Relaxed structures from a DFT study of the D513 Ni2Al3(11-20) / 7 atomic planes of Ta-terminated rock-salt TaN(111) / D513 Ni2Al3(11-20) junction

They can include metastable forms and reference structures, such as a clean host or a free molecule. Learned potentials proposed many of the starting structures, and made any amorphous part.

One of the parted halves (60 Al, 48 N, 40 Ni and 64 Ta atoms), relaxed in r2SCAN with the first 40 atoms held:
212
Lattice="8.3917 0 0 -2.5863 16.0522 0 0 0 42" pbc="T T F"
Al 6.482 0.741 6.5
Ni 0.537 1.253 6.5
Al 2.824 2.007 6.5
Ni 5.11 2.76 6.5
Al 7.557 3.272 6.5
Al 3.738 4.754 6.5
Ni 6.184 5.266 6.5
Al 0.079 6.02 6.5
Ni 2.366 6.773 6.5
Al 4.812 7.286 6.5
Al 0.993 8.767 6.5
Ni 3.44 9.279 6.5
Al 5.726 10.033 6.5
Ni -0.379 10.786 6.5
Al 2.068 11.299 6.5
Al -1.751 12.78 6.5
Ni 0.695 13.292 6.5
Al 2.982 14.046 6.5
Ni 5.268 14.799 6.5
Al -0.677 15.312 6.5
Al 0 0 8.505
Ni 2.287 0.753 8.505
Al 4.733 1.266 8.505
Al 0.914 2.747 8.505
Ni 3.36 3.26 8.505
Al 5.647 4.013 8.505
Ni -0.458 4.766 8.505
Al 1.989 5.279 8.505
Al 6.561 6.76 8.505
Ni 0.616 7.273 8.505
Al 2.903 8.026 8.505
Ni 5.189 8.779 8.505
Al -0.756 9.292 8.505
Al 3.817 10.773 8.505
Ni 6.263 11.286 8.505
Al 0.158 12.039 8.505
Ni 2.445 12.793 8.505
Al 4.891 13.305 8.505
Al 1.072 14.786 8.505
Ni 3.519 15.299 8.505
Al 3.776 4.765 10.413
Al 6.489 0.734 10.505
Ni 0.53 1.249 10.544
Al 2.794 2.03 10.486
Ni 5.115 2.721 10.465
Al 7.564 3.275 10.491
Ni 6.199 5.289 10.453
Al 0.099 5.984 10.475
Ni 2.374 6.785 10.488
Al 4.793 7.294 10.489
Al 0.996 8.757 10.502
Ni 3.423 9.279 10.521
Al 5.723 10.034 10.504
Ni -0.381 10.795 10.52
Al 2.057 11.291 10.516
Al -1.749 12.79 10.535
Al 2.971 14.057 10.537
Ni 5.26 14.808 10.549
Al -0.684 15.326 10.544
Ni 0.691 13.298 10.551
Al 2.079 5.303 12.344
Al 4.698 1.296 12.433
Ni 3.407 3.328 12.418
Al 5.663 4.034 12.354
Al 6.629 6.797 12.352
Al 0.879 2.78 12.503
Ni 0.604 7.169 12.497
Ni 5.18 8.759 12.49
Al -0.737 9.313 12.453
Al 3.846 10.746 12.516
Al 4.893 13.333 12.548
Al 8.324 0.087 12.592
Ni 2.289 0.843 12.598
Ni -0.451 4.747 12.569
Al 2.869 8.01 12.576
Ni 6.283 11.292 12.552
Al 0.171 12.009 12.593
Ni 2.436 12.736 12.556
Al 1.024 14.734 12.555
Ni 3.453 15.31 12.626
Al 4.031 4.754 14.329
Ni 4.051 0.143 14.541
Al 2.863 2.349 14.515
Al 7.004 3.439 14.519
Al 5.088 7.284 14.461
Al 0.451 8.214 14.54
Al 5.737 10.048 14.517
Al 2.108 11.06 14.497
Al -1.759 12.779 14.532
Al -0.832 15.555 14.49
Al 6.395 0.712 14.563
Al 0.975 4.693 14.638
Ni 2.43 6.647 14.619
Ni -0.28 10.611 14.632
Al 3.037 13.798 14.592
Ni 0.426 1.563 14.711
Ni 7.304 6.123 14.681
Ni 3.488 9.079 14.706
Ni 0.656 13.382 14.69
Ni 5.257 14.808 14.715
Ta 5.367 2.327 16.578
Ta 5.904 5.36 16.62
Ta 2.95 4.348 16.724
Ta 6.578 8.373 16.657
Ta 7.909 0.318 16.845
Ta 0.583 6.45 16.755
Ta 3.557 7.322 16.815
Ta 1.221 9.429 16.767
Ta 4.097 10.411 16.776
Ta -1.375 11.301 16.842
Ta 1.734 12.394 16.835
Ta 4.722 13.322 16.815
Ta -0.721 14.282 16.8
Ta 2.283 15.335 16.782
Ta 2.433 1.178 16.853
Ta 0.039 3.303 16.887
N 4.338 1.021 17.942
N -0.664 5.046 17.873
N 7.01 1.927 18.026
N 1.934 2.962 17.982
N 4.719 3.917 18.039
N 5.458 7.033 17.956
N 3.035 9.024 17.98
N 0.548 11.05 17.99
N 4.098 15.026 17.979
N 2.246 5.942 18.105
N -0.186 7.963 18.093
N 5.777 9.936 18.131
N -1.855 13.03 18.071
N 0.965 13.959 18.146
N 3.393 11.983 18.158
N -1.467 15.913 18.17
Ta 0.527 1.739 19.214
Ta 6.538 3.712 19.206
Ta 4.11 5.728 19.196
Ta 1.674 7.765 19.213
Ta -0.764 9.746 19.221
Ta 0.389 15.754 19.224
Ta 1.031 4.481 19.316
Ta 5.208 11.772 19.283
Ta 2.809 13.781 19.282
Ta 5.906 0.436 19.38
Ta 3.527 2.409 19.373
Ta 7.044 6.424 19.353
Ta 4.632 8.443 19.392
Ta 2.199 10.459 19.373
Ta -0.212 12.454 19.432
Ta 5.719 14.484 19.438
N 7.805 0.31 20.498
N 5.41 2.3 20.487
N 2.949 4.272 20.458
N 0.545 6.322 20.468
N 6.521 8.301 20.493
N 4.084 10.3 20.52
N 1.68 12.311 20.525
N -0.748 14.328 20.517
N 2.095 1.175 20.64
N 5.638 5.163 20.631
N 3.212 7.175 20.636
N -0.323 3.163 20.656
N 0.793 9.198 20.652
N -1.633 11.185 20.677
N 4.331 13.189 20.709
N 1.924 15.202 20.694
Ta 1.556 3.01 21.747
Ta 7.524 5.01 21.732
Ta 5.1 7.005 21.739
Ta 3.985 1 21.757
Ta 2.673 9.017 21.769
Ta 0.251 11.028 21.77
Ta 6.226 13.03 21.791
Ta 3.815 15.048 21.781
Ta 2.139 5.746 21.939
Ta 6.974 1.745 21.977
Ta 4.559 3.736 21.956
Ta -0.276 7.752 21.959
Ta 5.696 9.76 21.989
Ta 3.268 11.768 22.007
Ta 0.852 13.785 22.007
Ta -1.572 15.798 21.98
N 0.477 1.583 23.03
N 6.448 3.596 23.016
N 4.026 5.58 23.004
N 1.608 7.578 23.025
N -0.804 9.591 23.038
N 0.319 15.633 23.041
N 3.165 2.435 23.132
N 0.747 4.449 23.13
N 6.725 6.436 23.131
N 4.3 8.437 23.133
N 5.164 11.603 23.057
N 2.746 13.623 23.061
N 5.59 0.419 23.166
N 1.869 10.452 23.16
N -0.54 12.457 23.171
N 5.428 14.481 23.172
Ta 7.538 0.149 24.234
Ta 5.106 2.145 24.211
Ta 2.684 4.157 24.205
Ta 0.273 6.156 24.21
Ta 6.237 8.145 24.211
Ta 3.819 10.15 24.226
Ta 1.403 12.161 24.237
Ta -1.017 14.186 24.228
Ta 2.091 1.089 24.369
Ta -0.327 3.094 24.356
Ta 5.633 5.091 24.355
Ta 3.223 7.088 24.357
Ta 0.805 9.087 24.372
Ta -1.612 11.09 24.383
Ta 4.356 13.111 24.39
Ta 1.928 15.125 24.391

One of the parted halves (60 Al and 40 Ni atoms), relaxed in r2SCAN with the first 40 atoms held:
100
Lattice="8.3917 0 0 -2.5863 16.0522 0 0 0 42" pbc="T T F"
Ni 2.173 0.262 32.642
Al 4.619 0.775 32.642
Al 0.8 2.256 32.642
Ni 3.246 2.769 32.642
Al 5.533 3.522 32.642
Ni -0.572 4.275 32.642
Al 1.874 4.788 32.642
Al 6.447 6.269 32.642
Ni 0.502 6.782 32.642
Al 2.788 7.535 32.642
Ni 5.075 8.288 32.642
Al -0.87 8.801 32.642
Al 3.703 10.282 32.642
Ni 6.149 10.795 32.642
Al 0.044 11.548 32.642
Ni 2.331 12.301 32.642
Al 4.777 12.814 32.642
Al 0.958 14.295 32.642
Ni 3.404 14.808 32.642
Al 5.691 15.561 32.642
Al 6.368 0.249 34.647
Ni 0.423 0.762 34.647
Al 2.709 1.515 34.647
Ni 4.996 2.269 34.647
Al 7.442 2.781 34.647
Al 3.624 4.263 34.647
Ni 6.07 4.775 34.647
Al -0.035 5.528 34.647
Ni 2.252 6.282 34.647
Al 4.698 6.794 34.647
Al 0.879 8.276 34.647
Ni 3.325 8.788 34.647
Al 5.612 9.542 34.647
Ni -0.493 10.295 34.647
Al 1.953 10.807 34.647
Al -1.865 12.289 34.647
Ni 0.581 12.801 34.647
Al 2.868 13.555 34.647
Ni 5.154 14.308 34.647
Al -0.791 14.821 34.647
Al 6.386 0.283 26.635
Al 2.709 1.516 26.6
Al 7.423 2.747 26.636
Al 3.643 4.298 26.636
Al -0.034 5.527 26.6
Al 4.68 6.761 26.635
Al 0.898 8.31 26.635
Al 5.613 9.542 26.6
Al 1.935 10.774 26.636
Al -1.847 12.323 26.636
Al 2.868 13.554 26.6
Al -0.81 14.787 26.635
Ni 0.424 0.728 26.708
Ni 4.994 2.303 26.708
Ni 6.072 4.741 26.708
Ni 2.25 6.316 26.708
Ni 3.328 8.754 26.708
Ni -0.494 10.33 26.708
Ni 0.583 12.767 26.708
Ni 5.152 14.342 26.708
Al 4.618 0.777 28.606
Al 0.801 2.254 28.605
Al 1.873 4.79 28.606
Al 6.449 6.267 28.606
Al -0.871 8.803 28.605
Al 3.704 10.28 28.606
Al 4.776 12.816 28.606
Al 0.959 14.293 28.605
Ni 2.188 0.263 28.659
Ni 3.231 2.768 28.659
Al 5.533 3.522 28.658
Ni -0.556 4.276 28.659
Ni 0.487 6.781 28.659
Al 2.789 7.535 28.658
Ni 5.091 8.289 28.659
Ni 6.134 10.794 28.659
Al 0.044 11.548 28.658
Ni 2.346 12.302 28.659
Ni 3.389 14.807 28.659
Al 5.691 15.561 28.658
Al 6.363 0.253 30.638
Ni 0.423 0.766 30.646
Al 2.709 1.516 30.644
Ni 4.996 2.265 30.646
Al 7.447 2.778 30.638
Al 3.619 4.266 30.638
Ni 6.07 4.779 30.646
Al -0.035 5.528 30.644
Ni 2.251 6.278 30.646
Al 4.703 6.791 30.638
Al 0.874 8.279 30.638
Ni 3.326 8.792 30.646
Al 5.612 9.541 30.644
Ni -0.493 10.291 30.646
Al 1.958 10.804 30.638
Al -1.87 12.292 30.638
Ni 0.581 12.805 30.646
Al 2.867 13.555 30.644
Ni 5.154 14.304 30.646
Al -0.786 14.817 30.638
